Relaxed structures from a DFT study of interstitial H in amorphous InGaZnO4 of low density (4.75 g/cm³)

They can include metastable forms and reference structures, such as a clean host or a free molecule. Learned potentials proposed many of the starting structures, and made any amorphous part.

A periodic cell (24 Ga, 1 H, 24 In, 96 O and 24 Zn atoms, charge -1), relaxed in HSE06:
169
Lattice="13.8357 0 0 0 13.8357 0 0 0 13.8357" pbc="T T T"
O 8.793 0.253 0.146
O 8.524 8.654 0.084
O 5.224 11.466 0.204
O 6.916 5.095 0.337
O 13.196 10.277 0.278
In 2.872 7.316 0.413
O 2.952 9.499 0.492
Zn 1.307 10.57 0.545
O 10.167 11.287 0.47
O 11.739 7.951 0.598
O 0.876 7.454 0.843
Ga 8.572 10.393 0.806
Zn 8.69 4.69 1.014
O 9.741 6.245 1.3
In 11.421 9.881 1.312
O 8.952 2.929 1.706
Zn 5.761 5.595 1.686
Zn 8.095 13.354 1.729
O 13.246 5.42 1.831
O 4.139 6.734 1.897
Zn 8.491 7.686 1.925
O 7.566 11.404 1.947
Ga 5.75 11.799 1.907
Zn 11.555 6.348 2.001
O 6.107 13.586 2.166
O 9.572 9.343 2.449
O 1.239 10.771 2.524
Zn 0.633 6.698 2.652
O 7.05 6.74 2.706
O 4.717 4.379 3.042
O 12.078 10.417 3.223
O 4.587 11.203 3.168
O 8.819 0.432 3.309
Ga 8.527 2.293 3.303
Ga 3.841 5.923 3.533
Ga 2.801 10.953 3.464
O 6.707 2.335 3.571
Ga 13.796 9.987 3.571
Ga 6.017 0.643 3.717
O 11.239 6.778 3.889
O 0.183 8.176 3.872
O 2.124 6.234 4.125
O 4.429 1.365 4.245
In 10.306 10.097 4.291
Ga 5.106 3.166 4.37
Ga 6.601 6.963 4.447
O 3.104 9.395 4.407
O 2.28 12.357 4.591
O 6.491 8.754 4.733
Zn 4.931 9.874 4.758
Ga 8.634 13.309 4.849
O 9.217 3.097 4.862
Zn 9.683 6.924 4.857
O 8.858 11.497 4.936
Zn 3.224 0.135 5.023
O 4.936 6.369 4.989
Zn 12.67 7.176 5.002
O 6.843 13.65 5.223
O 8.069 6.045 5.252
In 1.766 8.216 5.423
O 0.392 10.282 5.402
O 1.714 1.271 5.635
O 9.352 8.74 5.599
O 3.634 3.68 5.653
Ga 8.079 4.265 5.746
O 13.309 13.137 5.709
O 12.497 2.203 5.777
O 6.311 3.826 5.768
Zn 1.907 5.278 5.825
Ga 0.961 11.998 5.791
O 9.973 0.198 5.892
Zn 10.5 2.095 5.931
In 7.635 10.003 5.859
O 11.295 10.727 6.113
O 5.858 11.004 6.118
Ga 13.832 1.02 6.151
O 0.381 6.672 6.204
In 11.346 12.68 6.457
Ga 2.555 2.554 6.639
O 11.811 8.024 6.638
Ga 5.928 12.76 6.594
Zn 13.098 3.794 6.664
O 4.238 13.412 6.661
In 4.986 5.06 6.796
Zn 12.818 9.746 6.759
O 1.162 3.824 6.985
O 11.7 5.019 7.001
O 2.655 8.759 7.226
O 3.064 5.708 7.413
O 8.647 4.24 7.53
O 1.444 12.135 7.559
In 10.063 8.758 7.675
In 12.857 6.641 7.84
O 5.668 6.819 7.826
O 10.581 2.448 7.933
O 7.946 9.589 7.921
O 0.044 1.189 8.056
O 3.155 1.734 8.169
Ga 10.447 4.279 8.164
O 6.757 12.894 8.228
Zn 12.02 1.433 8.339
In 3.75 7.489 8.378
O 13.763 9.469 8.361
In 3.243 13.154 8.375
O 11.901 13.3 8.362
O 5.325 3.762 8.541
O 9.057 7.138 8.487
Zn 1.813 10.006 8.469
O 9.26 12.408 8.818
In 7.318 3.529 8.948
In 1.78 4.923 8.933
In 7.09 7.853 8.878
Zn 7.635 11.205 8.928
O 11.016 10.023 9.046
In 0.216 13.151 8.978
O 3.582 11.137 9.055
O 13.645 5.227 9.201
Ga 8.087 13.761 9.255
Ga 4.073 2.732 9.404
O 12.069 7.508 9.536
O 7.361 1.59 9.573
O 10.731 4.885 9.841
O 2.391 6.748 9.808
Ga 12.601 9.283 9.796
In 11.052 11.966 9.765
O 4.961 8.441 9.929
Ga 4.808 10.312 10.125
O 2.044 13.291 10.052
O 13.245 11.761 10.21
O 2.897 3.845 10.299
O 7.737 4.853 10.428
In 9.249 6.329 10.403
O 6.51 10.851 10.449
O 1.714 9.556 10.467
O 4.794 1.507 10.626
In 12.482 5.948 10.85
O 7.672 7.783 10.88
Ga 1.751 7.85 11.125
In 2.157 11.493 11.128
O 8.251 13.618 11.12
H 4.122 1.216 11.251
Ga 6.679 0.984 11.389
Ga 5.026 7.475 11.63
O 12.529 9.49 11.593
O 5.154 5.654 11.735
O 4.083 10.926 11.746
Zn 3.308 5.005 11.844
O 11.168 12.442 11.767
O 0.24 7.099 11.938
O 10.551 6.47 11.991
O 3.246 7.691 12.22
Zn 7.505 9.199 12.219
In 6.13 12.29 12.205
In 6.937 4.443 12.282
In 12.934 11.403 12.313
O 6.888 2.367 12.529
O 12.664 4.668 12.508
Zn 10.801 4.512 12.668
In 9.379 12.615 12.722
O 5.65 8.747 12.805
O 1.101 11.804 12.83
O 7.874 11.094 12.861
O 9.142 3.862 12.979
Zn 13.185 8.424 13.18
O 2.288 5.289 13.407
Ga 4.382 9.988 13.359
Zn 10.063 7.451 13.541
Zn 8.53 2.128 13.745
In 0.268 5.557 13.742

A periodic cell (24 Ga, 1 H, 24 In, 96 O and 24 Zn atoms, charge -1), relaxed in r2SCAN:
169
Lattice="13.8357 0 0 0 13.8357 0 0 0 13.8357" pbc="T T T"
O 8.563 8.594 0.136
O 13.267 10.267 0.233
O 5.34 11.523 0.157
O 6.944 5.219 0.286
In 2.882 7.379 0.423
O 11.773 7.893 0.553
Zn 1.358 10.558 0.557
O 3.055 9.58 0.664
O 10.233 11.267 0.713
O 0.861 7.535 0.795
Zn 8.685 4.622 0.918
Ga 8.683 10.258 1.012
O 9.77 6.143 1.278
In 11.551 9.795 1.337
O 8.759 2.824 1.54
Zn 5.766 5.577 1.679
Zn 8.07 13.393 1.711
O 13.292 5.418 1.779
O 4.136 6.702 1.884
O 7.589 11.409 1.888
Ga 5.774 11.805 1.922
Zn 11.586 6.274 1.981
Zn 8.543 7.552 1.974
O 6.118 13.589 2.201
O 9.599 9.253 2.463
O 1.253 10.854 2.549
Zn 0.644 6.71 2.614
O 7.02 6.744 2.71
O 4.726 4.349 3.036
Ga 8.463 2.273 3.211
O 12.111 10.433 3.218
O 4.613 11.234 3.184
O 8.861 0.432 3.251
Ga 3.814 5.882 3.519
Ga 2.822 10.994 3.493
O 6.657 2.303 3.56
Ga 13.826 9.997 3.578
Ga 6.006 0.597 3.795
O 11.227 6.764 3.829
O 0.172 8.176 3.8
O 2.088 6.206 4.075
In 10.344 10.123 4.301
O 4.421 1.297 4.38
Ga 5.073 3.127 4.386
O 3.118 9.398 4.391
Ga 6.573 6.989 4.456
O 9.223 3.103 4.713
Zn 9.687 6.914 4.839
O 6.403 8.78 4.754
O 8.828 11.508 4.812
O 2.4 12.3 4.782
Ga 8.76 13.341 4.846
Zn 4.882 9.943 4.876
O 4.901 6.372 4.972
Zn 12.655 7.137 4.964
O 8.053 6.04 5.219
O 12.634 2.275 5.316
O 6.949 13.681 5.254
Zn 3.3 0.081 5.354
In 1.752 8.251 5.408
O 0.394 10.212 5.42
O 9.283 8.735 5.504
Zn 10.677 2.087 5.609
O 3.568 3.684 5.617
Ga 8.075 4.236 5.649
O 13.298 13.038 5.655
O 10.145 0.195 5.832
O 1.654 1.128 5.833
O 6.292 3.813 5.768
Zn 1.759 5.31 5.796
In 7.618 10.058 5.779
Ga 0.958 11.946 5.853
Ga 13.662 0.975 6.037
O 11.235 10.715 6.121
O 0.381 6.768 6.167
O 5.863 11.099 6.186
O 11.742 8.055 6.521
Ga 2.41 2.612 6.585
Zn 12.877 3.691 6.643
Zn 12.767 9.746 6.74
Ga 6.089 12.852 6.7
In 4.924 5.077 6.754
In 11.433 12.645 6.803
O 11.744 5.251 6.89
O 1.02 3.857 6.965
O 4.458 13.61 6.968
O 2.603 8.824 7.255
O 8.71 4.19 7.413
O 2.985 5.752 7.368
O 11.093 2.752 7.486
In 10.015 8.793 7.575
O 1.234 11.809 7.652
O 5.612 6.843 7.791
In 12.863 6.836 7.84
O 7.916 9.588 7.846
O 13.224 0.945 7.935
Ga 10.502 4.429 8.004
O 7.315 12.907 8.126
O 2.986 1.932 8.187
O 9.002 7.102 8.31
In 3.7 7.517 8.371
O 13.572 9.062 8.385
Zn 1.517 9.979 8.389
Zn 11.302 1.201 8.481
O 5.31 3.86 8.546
In 7.073 7.833 8.832
In 7.343 3.675 8.856
In 1.733 4.94 8.885
Zn 7.576 11.128 8.882
In 0.314 13.221 8.891
In 3.655 13.717 8.854
O 10.892 10.083 9.018
O 13.651 5.439 9.199
O 3.737 11.584 9.24
Ga 4.031 2.844 9.393
O 10.041 0.278 9.508
Ga 8.205 13.829 9.534
O 7.486 1.755 9.574
O 11.682 7.444 9.551
In 11.058 12.15 9.692
O 10.702 4.809 9.772
Ga 12.316 9.189 9.8
O 2.497 6.701 9.935
O 4.922 8.511 9.888
Ga 4.758 10.364 10.094
O 8.946 11.884 10.133
O 13.198 11.883 10.101
O 1.975 13.505 10.077
O 4.663 1.304 10.219
O 2.848 3.905 10.3
O 7.704 5.042 10.325
In 9.367 6.421 10.256
O 1.851 9.635 10.308
O 6.495 10.748 10.419
In 12.434 5.94 10.831
O 7.807 7.863 10.798
H 8.692 11.369 10.924
Ga 6.314 1.438 11.029
In 2.272 11.622 10.994
Ga 1.746 7.951 11.074
O 7.04 13.588 11.152
Ga 4.953 7.625 11.611
O 12.534 9.484 11.562
Zn 3.246 5.182 11.699
O 5.106 5.819 11.697
O 4.17 11.008 11.788
O 11.293 12.45 11.839
O 0.234 7.151 11.851
O 10.509 6.406 11.988
In 6.912 4.647 12.19
In 13.064 11.394 12.211
In 6.353 11.933 12.183
O 3.215 8.003 12.252
Zn 7.631 9.049 12.279
O 6.612 2.553 12.406
O 12.624 4.67 12.494
Zn 10.742 4.456 12.591
O 8.153 11.01 12.742
O 1.228 11.702 12.749
O 5.709 8.834 12.791
O 9.061 3.801 12.857
In 9.665 12.521 12.991
Zn 13.242 8.428 13.158
O 2.304 5.436 13.317
Ga 4.377 10.026 13.373
Zn 10.086 7.383 13.54
Zn 8.302 2.102 13.564
In 0.269 5.606 13.677
O 8.571 0.186 13.802

A periodic cell (24 Ga, 1 H, 24 In, 96 O and 24 Zn atoms, charge -1), relaxed in HSE06:
169
Lattice="13.8357 0 0 0 13.8357 0 0 0 13.8357" pbc="T T T"
O 5.356 11.523 0.122
O 8.562 8.606 0.166
O 13.269 10.281 0.219
O 6.947 5.192 0.286
In 2.872 7.369 0.411
O 11.772 7.91 0.557
O 3.036 9.575 0.609
Zn 1.36 10.604 0.551
O 10.205 11.216 0.74
O 0.866 7.505 0.795
Zn 8.697 4.591 0.898
Ga 8.7 10.197 1.148
O 9.778 6.122 1.271
In 11.577 9.798 1.334
O 8.775 2.804 1.549
Zn 5.754 5.556 1.674
Zn 8.067 13.392 1.709
O 13.291 5.41 1.775
O 4.115 6.684 1.869
O 7.569 11.399 1.865
Ga 5.759 11.812 1.89
Zn 11.58 6.249 2.012
Zn 8.527 7.494 1.957
O 6.115 13.584 2.195
O 9.601 9.211 2.529
Zn 0.656 6.699 2.616
O 1.257 10.858 2.552
O 6.995 6.732 2.711
O 4.713 4.341 3.036
O 4.6 11.221 3.142
Ga 8.468 2.268 3.218
O 12.114 10.407 3.213
O 8.85 0.424 3.256
Ga 3.813 5.879 3.516
Ga 2.817 11.01 3.507
O 6.662 2.304 3.558
Ga 13.833 9.998 3.579
Ga 6.011 0.603 3.782
O 0.183 8.179 3.803
O 11.237 6.725 3.862
O 2.095 6.205 4.08
In 10.36 10.132 4.328
O 4.43 1.297 4.372
Ga 5.073 3.127 4.386
O 3.118 9.42 4.407
Ga 6.577 6.979 4.457
O 9.216 3.102 4.72
O 6.429 8.772 4.755
Zn 4.91 9.943 4.835
O 8.828 11.497 4.809
O 2.39 12.317 4.782
Ga 8.757 13.331 4.846
Zn 9.707 6.933 4.885
O 4.908 6.363 4.967
Zn 12.664 7.162 4.976
O 8.065 6.04 5.209
O 6.944 13.674 5.238
O 12.633 2.287 5.329
Zn 3.295 0.102 5.357
In 1.751 8.28 5.415
O 0.399 10.223 5.412
O 9.31 8.753 5.547
Zn 10.676 2.081 5.616
O 3.583 3.683 5.626
Ga 8.079 4.24 5.655
O 13.302 13.061 5.655
O 10.142 0.186 5.823
O 1.655 1.157 5.829
O 6.296 3.828 5.758
Zn 1.765 5.332 5.809
In 7.628 10.048 5.787
Ga 0.948 11.958 5.85
Ga 13.668 0.99 6.04
O 11.281 10.756 6.09
O 0.395 6.798 6.182
O 5.885 11.104 6.163
O 11.742 8.066 6.546
Ga 2.409 2.633 6.59
Zn 12.876 3.701 6.654
Ga 6.088 12.855 6.688
In 4.932 5.075 6.754
Zn 12.768 9.762 6.756
In 11.438 12.664 6.806
O 11.747 5.261 6.921
O 1.025 3.875 6.974
O 4.453 13.593 6.975
O 2.612 8.825 7.256
O 8.706 4.2 7.426
O 3.003 5.74 7.377
O 11.085 2.758 7.497
In 10.014 8.777 7.615
O 1.205 11.816 7.648
O 5.616 6.845 7.802
In 12.873 6.846 7.846
O 7.909 9.578 7.848
O 13.243 0.958 7.94
Ga 10.503 4.431 8.019
O 7.319 12.923 8.102
O 2.998 1.938 8.178
O 8.995 7.112 8.357
In 3.704 7.512 8.355
O 13.583 9.08 8.39
Zn 1.535 9.989 8.399
Zn 11.322 1.22 8.509
O 5.329 3.853 8.538
In 7.067 7.846 8.84
In 7.35 3.66 8.862
In 1.735 4.963 8.895
Zn 7.557 11.14 8.86
In 0.309 13.229 8.888
In 3.651 13.725 8.855
O 10.905 10.093 9.004
O 13.656 5.45 9.201
O 3.699 11.595 9.247
Ga 4.036 2.851 9.38
O 10.046 0.299 9.529
Ga 8.213 13.825 9.525
O 7.481 1.748 9.57
O 11.71 7.456 9.551
In 11.044 12.168 9.697
O 10.694 4.821 9.784
Ga 12.326 9.202 9.793
O 2.466 6.74 9.885
O 4.897 8.504 9.888
Ga 4.708 10.353 10.081
O 8.931 11.896 10.088
O 13.169 11.94 10.11
O 1.969 13.513 10.063
O 4.659 1.311 10.209
O 2.863 3.924 10.285
In 9.325 6.392 10.285
O 1.853 9.66 10.333
O 7.705 4.991 10.356
O 6.437 10.765 10.36
In 12.44 5.96 10.825
O 7.764 7.837 10.811
H 8.672 11.432 10.911
Ga 6.309 1.426 11.02
In 2.268 11.651 11.007
Ga 1.749 7.958 11.065
O 7.025 13.582 11.135
O 12.554 9.508 11.548
Ga 4.956 7.608 11.604
Zn 3.262 5.133 11.746
O 5.109 5.801 11.712
O 4.153 11.008 11.78
O 0.238 7.163 11.851
O 11.266 12.419 11.857
O 10.497 6.408 11.983
In 6.344 11.916 12.13
In 6.894 4.609 12.205
O 3.214 7.942 12.242
In 13.058 11.413 12.2
Zn 7.637 9.056 12.293
O 6.61 2.529 12.403
Zn 10.749 4.438 12.539
O 12.636 4.686 12.471
O 8.162 11.018 12.587
O 1.207 11.753 12.742
O 5.699 8.832 12.773
O 9.08 3.768 12.857
In 9.651 12.457 13.015
Zn 13.238 8.437 13.146
O 2.287 5.404 13.335
Ga 4.382 10.027 13.359
Zn 8.335 2.07 13.562
Zn 10.098 7.377 13.552
In 0.264 5.591 13.682
O 8.607 0.157 13.806

A periodic cell (24 Ga, 24 In, 96 O and 24 Zn atoms), relaxed in r2SCAN:
168
Lattice="13.8357 0 0 0 13.8357 0 0 0 13.8357" pbc="T T T"
O 8.54 8.518 0.181
O 13.261 10.279 0.243
O 5.297 11.509 0.235
O 6.964 5.199 0.292
In 2.852 7.356 0.417
O 11.756 7.904 0.543
Zn 1.341 10.573 0.545
O 10.198 11.21 0.582
O 2.998 9.552 0.653
O 0.83 7.515 0.783
Zn 8.711 4.582 0.893
Ga 8.633 10.251 0.983
O 9.777 6.109 1.293
In 11.505 9.811 1.328
O 8.785 2.773 1.501
Zn 5.792 5.603 1.679
Zn 8.125 13.376 1.67
O 13.262 5.41 1.801
O 4.145 6.705 1.863
Zn 11.574 6.296 2
Zn 8.552 7.539 1.986
O 7.644 11.408 2
Ga 5.841 11.804 1.965
O 6.166 13.592 2.244
O 9.6 9.263 2.491
O 1.284 10.867 2.545
Zn 0.637 6.693 2.606
O 7.035 6.735 2.748
O 4.755 4.363 3.041
Ga 8.479 2.265 3.176
O 12.102 10.449 3.221
O 4.681 11.167 3.185
O 8.882 0.421 3.255
Ga 2.89 10.943 3.441
Ga 3.844 5.902 3.509
Ga 13.829 9.993 3.523
O 6.697 2.302 3.591
Ga 6.045 0.595 3.833
O 11.221 6.853 3.842
O 0.176 8.175 3.773
O 2.11 6.216 4.064
O 3.182 9.353 4.346
In 10.352 10.099 4.328
O 4.462 1.309 4.412
Ga 5.106 3.142 4.383
Ga 6.602 7.004 4.491
O 9.259 3.163 4.647
O 6.514 8.785 4.844
Zn 4.959 9.905 4.838
O 2.559 12.274 4.753
Zn 9.694 6.96 4.873
Ga 8.746 13.373 4.864
O 4.917 6.396 4.977
Zn 12.665 7.173 4.972
O 8.942 11.556 4.971
O 13.512 13.081 5.126
O 12.721 2.344 5.22
O 8.087 6.065 5.275
O 6.971 13.695 5.335
Zn 3.407 0.054 5.39
In 1.78 8.253 5.352
O 0.434 10.212 5.356
Zn 10.767 2.274 5.465
O 3.598 3.7 5.614
Ga 8.102 4.25 5.64
O 9.347 8.787 5.626
Ga 13.762 0.981 5.743
Ga 1.064 11.927 5.71
O 10.192 0.354 5.781
O 6.325 3.834 5.761
Zn 1.812 5.327 5.785
O 1.724 1.106 5.894
In 7.672 10.087 5.939
O 11.399 10.87 6.114
In 11.662 12.822 6.113
O 0.406 6.786 6.158
O 5.879 11.08 6.182
O 11.778 8.148 6.537
Ga 2.461 2.639 6.593
Zn 12.944 3.796 6.59
Zn 12.847 9.8 6.743
In 4.965 5.096 6.757
O 11.751 5.336 6.824
Ga 6.131 12.79 6.784
O 1.042 3.864 6.945
O 4.516 13.61 7.026
O 2.62 8.873 7.197
O 11.261 2.852 7.413
O 8.768 4.087 7.398
O 3.014 5.744 7.362
O 12.816 0.324 7.481
O 1.153 11.788 7.527
In 10.043 8.685 7.712
O 5.614 6.873 7.786
In 12.911 6.903 7.834
Ga 10.539 4.503 7.962
O 7.989 9.595 8.008
Zn 11.04 1.23 8.167
O 2.98 1.971 8.21
O 7.339 12.716 8.202
In 3.698 7.556 8.319
O 8.957 7.028 8.366
O 13.601 9.111 8.397
Zn 1.558 9.987 8.368
O 5.374 3.827 8.513
In 7.394 3.55 8.847
In 0.283 13.16 8.799
In 1.714 5.014 8.886
In 7.04 7.842 8.886
In 3.687 13.769 8.896
O 10.887 10.181 8.991
O 10.08 13.794 8.99
O 13.598 5.434 9.168
Zn 7.805 11.041 9.252
O 3.776 11.634 9.312
Ga 4.039 2.916 9.386
O 11.668 7.542 9.493
O 7.617 1.644 9.648
Ga 8.207 13.681 9.562
O 10.703 4.838 9.734
O 2.363 6.838 9.785
Ga 12.335 9.278 9.786
O 4.881 8.504 9.9
In 10.936 12.095 9.917
O 13.035 11.934 9.993
O 1.904 13.501 9.989
Ga 4.78 10.364 10.141
O 4.66 1.382 10.21
O 2.86 3.988 10.283
O 7.673 4.913 10.334
In 9.262 6.32 10.317
O 1.805 9.712 10.308
O 8.92 12.128 10.524
O 6.516 10.602 10.577
In 12.386 5.998 10.803
O 7.717 7.757 10.868
Ga 6.304 1.407 11.047
Ga 1.691 7.999 11.035
In 2.301 11.654 11.019
O 6.784 13.507 11.11
Ga 4.891 7.588 11.617
O 12.487 9.587 11.551
O 5.066 5.776 11.708
Zn 3.234 5.1 11.812
O 0.172 7.21 11.814
O 4.152 10.975 11.839
O 10.498 6.4 11.975
O 11.337 12.601 11.958
In 6.869 4.608 12.209
O 3.137 7.915 12.219
Zn 7.541 8.987 12.338
In 13.037 11.471 12.26
In 6.313 11.909 12.26
O 6.617 2.52 12.415
O 12.622 4.693 12.454
Zn 10.762 4.432 12.606
O 1.2 11.763 12.734
O 9.084 3.762 12.841
In 9.489 12.357 12.774
O 5.623 8.738 12.866
O 7.965 10.873 12.993
Zn 13.206 8.462 13.144
O 2.252 5.388 13.369
Ga 4.375 10.007 13.44
Zn 8.335 2.032 13.53
Zn 10.069 7.359 13.548
O 8.516 0.096 13.711
In 0.214 5.611 13.686
